Relaxed surfaces of NaMgAu5 (I-4m2)

Miller indices refer to the conventional cell with roughly a = 7.1 Å, c = 5.4 Å. A slab's termination, or an adsorbate's site, needn't be the most stable one. Unless it was free, the lattice is the bulk crystal's, which may come from another functional.

A (110) slab (10 Au, 2 Mg and 2 Na atoms), relaxed in r2SCAN with the first 7 atoms held:
14
Lattice="5.4058 0 0 2.7029 4.9436 0 0 0 22.7204" pbc="T T F"
Au 0 0 6.308
Mg 1.351 2.472 6.603
Au 4.054 2.472 6.699
Au 2.703 0 6.797
Na 0 0 9.117
Au 2.703 1.987 9.117
Au 5.406 2.957 9.117
Au 2.703 0 11.124
Au 1.351 2.472 11.561
Mg 4.054 2.472 11.588
Au 0 0 12.13
Au 5.375 2.096 14.028
Au 2.734 2.848 14.028
Na 2.703 0 14.221

A (110) slab (10 Au, 2 Mg and 2 Na atoms), relaxed in r2SCAN with the first 7 atoms held:
14
Lattice="5.4058 0 0 2.7029 4.9436 0 0 0 22.7204" pbc="T T F"
Na 2.703 0 6.026
Au 5.37 2.083 6.194
Au 2.739 2.86 6.194
Au 0 0 8.147
Au 1.351 2.472 8.632
Mg 4.054 2.472 8.632
Au 2.703 0 9.117
Na 0 0 11.053
Au 2.679 1.92 11.132
Au 5.43 3.024 11.132
Au 2.703 0 13.415
Au 4.054 2.472 13.521
Mg 1.351 2.472 13.642
Au 0 0 13.885

A (110) slab with CO2H added as an adsorbate (30 Au, 1 C, 1 H, 6 Mg, 6 Na and 2 O atoms), relaxed in r2SCAN with the first 21 atoms held:
46
Lattice="8.1087 4.9436 0 -8.1087 4.9436 0 0 0 22.7204" pbc="T T F"
Au 0 0 6.308
Au -2.703 4.944 6.308
Au 2.703 4.944 6.308
Mg -4.054 2.472 6.603
Mg 1.351 2.472 6.603
Mg -1.351 7.415 6.603
Au -1.351 2.472 6.699
Au 4.054 2.472 6.699
Au 1.351 7.415 6.699
Au -5.406 4.944 6.797
Au 0 4.944 6.797
Au 5.406 4.944 6.797
Na 0 0 9.117
Au -2.703 1.987 9.117
Au 2.703 1.987 9.117
Au 0 2.957 9.117
Na -2.703 4.944 9.117
Na 2.703 4.944 9.117
Au 0 6.93 9.117
Au -2.703 7.9 9.117
Au 2.703 7.9 9.117
Au -0.033 4.956 11.138
Au -5.412 4.957 11.223
Au 5.414 4.953 11.197
Mg 4.058 2.474 11.533
Au -1.333 7.447 11.523
Au 4.032 7.399 11.536
Mg -1.362 2.481 11.567
Au 1.37 2.534 11.564
Mg 1.341 7.434 11.569
Au 0.019 0.021 12.124
Au -2.721 4.914 12.119
Au 2.712 4.95 12.157
Au -2.677 7.054 13.915
Au -0.189 2.064 14.014
Au 2.561 2.747 13.988
Au -2.775 2.814 14.029
Au 2.619 7.156 13.997
Au -0.001 7.828 14.045
Na -0.022 4.948 14.176
Na 4.974 4.926 14.547
Na -5.699 4.919 14.989
C 3.199 2.538 15.928
O 3.779 3.662 16.47
O -5.009 6.484 16.621
H 4.021 3.437 17.387

A (110) slab with CO2H added as an adsorbate (30 Au, 1 C, 1 H, 6 Mg, 6 Na and 2 O atoms), relaxed in r2SCAN with the first 21 atoms held:
46
Lattice="8.1087 4.9436 0 -8.1087 4.9436 0 0 0 22.7204" pbc="T T F"
Na -5.406 4.944 6.026
Na 0 4.944 6.026
Na 5.406 4.944 6.026
Au -0.036 2.083 6.194
Au -2.667 2.86 6.194
Au 2.739 2.86 6.194
Au -2.739 7.027 6.194
Au 2.667 7.027 6.194
Au 0.036 7.804 6.194
Au 0 0 8.147
Au -2.703 4.944 8.147
Au 2.703 4.944 8.147
Au -4.054 2.472 8.632
Mg -1.351 2.472 8.632
Au 1.351 2.472 8.632
Mg 4.054 2.472 8.632
Au -1.351 7.415 8.632
Mg 1.351 7.415 8.632
Au -5.406 4.944 9.117
Au 0 4.944 9.117
Au 5.406 4.944 9.117
Na 0.002 0.015 11.017
Na -2.694 4.949 11.01
Na 2.7 4.929 10.993
Au -2.69 1.945 11.108
Au 0.07 3.034 11.139
Au -0.022 6.878 11.114
Au 2.741 7.932 11.089
Au 2.671 1.94 11.195
Au -2.766 7.94 11.174
Au -5.347 4.925 13.273
Au 0.074 4.957 13.382
Au 5.484 5.006 13.36
Au -1.288 2.496 13.495
Au 1.382 7.452 13.493
Mg -3.995 2.521 13.6
Au 4.14 2.527 13.591
Mg -1.286 7.445 13.598
Au -8.041 4.966 13.81
Au -2.629 4.95 13.806
Au 2.78 5.067 13.76
Mg 1.354 2.508 13.956
C 3.42 2.41 15.538
O 2.207 2.417 15.81
O -3.811 7.276 16.532
H -4.318 7.235 17.365

A (110) slab (30 Au, 6 Mg and 6 Na atoms), relaxed in r2SCAN with the first 21 atoms held:
42
Lattice="8.1087 4.9436 0 -8.1087 4.9436 0 0 0 22.7204" pbc="T T F"
Au 0 0 6.308
Au -2.703 4.944 6.308
Au 2.703 4.944 6.308
Mg -4.054 2.472 6.603
Mg 1.351 2.472 6.603
Mg -1.351 7.415 6.603
Au -1.351 2.472 6.699
Au 4.054 2.472 6.699
Au 1.351 7.415 6.699
Au -5.406 4.944 6.797
Au 0 4.944 6.797
Au 5.406 4.944 6.797
Na 0 0 9.117
Au -2.703 1.987 9.117
Au 2.703 1.987 9.117
Au 0 2.957 9.117
Na -2.703 4.944 9.117
Na 2.703 4.944 9.117
Au 0 6.93 9.117
Au -2.703 7.9 9.117
Au 2.703 7.9 9.117
Au -5.409 4.943 11.135
Au -0.003 4.943 11.137
Au 5.403 4.944 11.136
Mg -1.354 2.473 11.579
Au 1.349 2.471 11.563
Mg 4.051 2.473 11.58
Au -1.355 7.415 11.562
Mg 1.348 7.416 11.579
Au 4.051 7.415 11.563
Au -2.706 4.945 12.125
Au 2.699 4.943 12.124
Au 8.105 4.944 12.126
Au -0.035 2.098 14.023
Au -2.675 2.849 14.023
Au 2.731 2.852 14.023
Au -2.74 7.041 14.023
Au 2.666 7.037 14.024
Au 0.027 7.79 14.022
Na -5.409 4.945 14.194
Na -0.008 4.944 14.21
Na 5.404 4.945 14.207

A (110) slab with CO2H added as an adsorbate (30 Au, 1 C, 1 H, 6 Mg, 6 Na and 2 O atoms), relaxed in r2SCAN with the first 21 atoms held:
46
Lattice="8.1087 4.9436 0 -8.1087 4.9436 0 0 0 22.7204" pbc="T T F"
Na -5.406 4.944 6.026
Na 0 4.944 6.026
Na 5.406 4.944 6.026
Au -0.036 2.083 6.194
Au -2.667 2.86 6.194
Au 2.739 2.86 6.194
Au -2.739 7.027 6.194
Au 2.667 7.027 6.194
Au 0.036 7.804 6.194
Au 0 0 8.147
Au -2.703 4.944 8.147
Au 2.703 4.944 8.147
Au -4.054 2.472 8.632
Mg -1.351 2.472 8.632
Au 1.351 2.472 8.632
Mg 4.054 2.472 8.632
Au -1.351 7.415 8.632
Mg 1.351 7.415 8.632
Au -5.406 4.944 9.117
Au 0 4.944 9.117
Au 5.406 4.944 9.117
Na 2.657 5.014 11.005
Na 0.048 9.819 11.005
Na -2.703 4.945 11.111
Au -0.241 6.803 11.12
Au 2.946 8.029 11.124
Au -2.618 1.851 11.156
Au 2.693 1.958 11.159
Au 0.009 2.989 11.16
Au -2.788 8.037 11.157
Au 1.347 7.421 13.202
Au -0.034 4.937 13.33
Au -5.378 4.957 13.33
Au -1.498 2.502 13.614
Mg 1.349 2.474 13.586
Au 5.402 4.947 13.593
Au -3.912 7.392 13.615
Au 0.001 0.058 13.777
Au 2.694 4.891 13.777
Au -2.706 4.947 13.985
Mg -1.097 7.363 14.473
Mg 3.797 7.472 14.467
O 0.221 7.398 15.99
O 2.481 7.431 15.984
C 1.352 7.412 16.537
H 1.355 7.408 17.639

A (110) slab with CO2H added as an adsorbate (30 Au, 1 C, 1 H, 6 Mg, 6 Na and 2 O atoms), relaxed in r2SCAN with the first 21 atoms held:
46
Lattice="8.1087 4.9436 0 -8.1087 4.9436 0 0 0 22.7204" pbc="T T F"
Na -5.406 4.944 6.026
Na 0 4.944 6.026
Na 5.406 4.944 6.026
Au -0.036 2.083 6.194
Au -2.667 2.86 6.194
Au 2.739 2.86 6.194
Au -2.739 7.027 6.194
Au 2.667 7.027 6.194
Au 0.036 7.804 6.194
Au 0 0 8.147
Au -2.703 4.944 8.147
Au 2.703 4.944 8.147
Au -4.054 2.472 8.632
Mg -1.351 2.472 8.632
Au 1.351 2.472 8.632
Mg 4.054 2.472 8.632
Au -1.351 7.415 8.632
Mg 1.351 7.415 8.632
Au -5.406 4.944 9.117
Au 0 4.944 9.117
Au 5.406 4.944 9.117
Na -8.095 4.949 11.037
Na -2.703 4.943 11.042
Na 2.688 4.939 11.038
Au -2.719 1.913 11.149
Au 2.679 1.921 11.124
Au 0.022 3.023 11.125
Au -0.034 6.858 11.134
Au -2.688 7.973 11.149
Au 2.735 7.973 11.134
Au 0.008 4.92 13.404
Au 5.404 4.942 13.395
Au -5.418 4.965 13.402
Au -1.252 2.452 13.516
Au 3.951 2.489 13.516
Au 1.35 7.414 13.504
Mg -4.027 2.476 13.631
Mg -1.383 7.407 13.631
Au 2.702 4.971 13.831
Au -0.003 9.857 13.83
Au -2.705 4.942 13.861
Mg 1.35 2.467 14.766
O 1.192 1.378 16.506
O 1.507 3.562 16.502
C 1.349 2.471 17.119
H 1.348 2.473 18.219

A (110) slab with CO2H added as an adsorbate (30 Au, 1 C, 1 H, 6 Mg, 6 Na and 2 O atoms), relaxed in r2SCAN with the first 21 atoms held:
46
Lattice="8.1087 4.9436 0 -8.1087 4.9436 0 0 0 22.7204" pbc="T T F"
Au 0 0 6.308
Au -2.703 4.944 6.308
Au 2.703 4.944 6.308
Mg -4.054 2.472 6.603
Mg 1.351 2.472 6.603
Mg -1.351 7.415 6.603
Au -1.351 2.472 6.699
Au 4.054 2.472 6.699
Au 1.351 7.415 6.699
Au -5.406 4.944 6.797
Au 0 4.944 6.797
Au 5.406 4.944 6.797
Na 0 0 9.117
Au -2.703 1.987 9.117
Au 2.703 1.987 9.117
Au 0 2.957 9.117
Na -2.703 4.944 9.117
Na 2.703 4.944 9.117
Au 0 6.93 9.117
Au -2.703 7.9 9.117
Au 2.703 7.9 9.117
Au -5.425 4.942 11.119
Au 0 4.943 11.185
Au 5.41 4.951 11.189
Au -4.037 2.497 11.545
Au 1.344 2.464 11.532
Au -1.349 7.415 11.534
Mg 1.374 7.4 11.544
Mg -1.355 2.493 11.581
Mg 4.055 2.475 11.588
Au 2.709 4.952 12.112
Au -0.016 0.021 12.174
Au -2.725 4.955 12.2
Au 0.142 7.682 13.895
Au -0.024 2.215 14.001
Au -2.673 2.788 14.022
Au 2.686 2.861 13.994
Au 2.752 7.005 14.038
Au -2.745 7.084 13.961
Na -5.413 4.93 14.194
Na 5.642 4.964 14.686
Na -0.46 4.941 14.972
O -2.295 8.181 16.073
O -1.356 6.203 16.548
C -1.75 7.338 16.849
H -1.632 7.674 17.897

A (110) slab (30 Au, 6 Mg and 6 Na atoms), relaxed in r2SCAN with the first 21 atoms held:
42
Lattice="8.1087 4.9436 0 -8.1087 4.9436 0 0 0 22.7204" pbc="T T F"
Na -5.406 4.944 6.026
Na 0 4.944 6.026
Na 5.406 4.944 6.026
Au -0.036 2.083 6.194
Au -2.667 2.86 6.194
Au 2.739 2.86 6.194
Au -2.739 7.027 6.194
Au 2.667 7.027 6.194
Au 0.036 7.804 6.194
Au 0 0 8.147
Au -2.703 4.944 8.147
Au 2.703 4.944 8.147
Au -4.054 2.472 8.632
Mg -1.351 2.472 8.632
Au 1.351 2.472 8.632
Mg 4.054 2.472 8.632
Au -1.351 7.415 8.632
Mg 1.351 7.415 8.632
Au -5.406 4.944 9.117
Au 0 4.944 9.117
Au 5.406 4.944 9.117
Na -2.703 4.944 11.044
Na 2.703 4.945 11.042
Na 0 9.886 11.042
Au -2.727 1.912 11.138
Au 2.678 1.914 11.137
Au 0.025 3.03 11.137
Au -0.029 6.856 11.137
Au -2.679 7.976 11.138
Au 2.731 7.975 11.137
Au -5.406 4.945 13.414
Au -0.001 4.944 13.414
Au 5.405 4.944 13.421
Au -1.353 2.473 13.516
Au 4.054 2.472 13.516
Au 1.351 7.416 13.511
Mg -4.055 2.473 13.649
Mg 1.351 2.473 13.642
Mg -1.352 7.416 13.649
Au 0 0.001 13.856
Au -2.704 4.945 13.859
Au 2.702 4.944 13.856
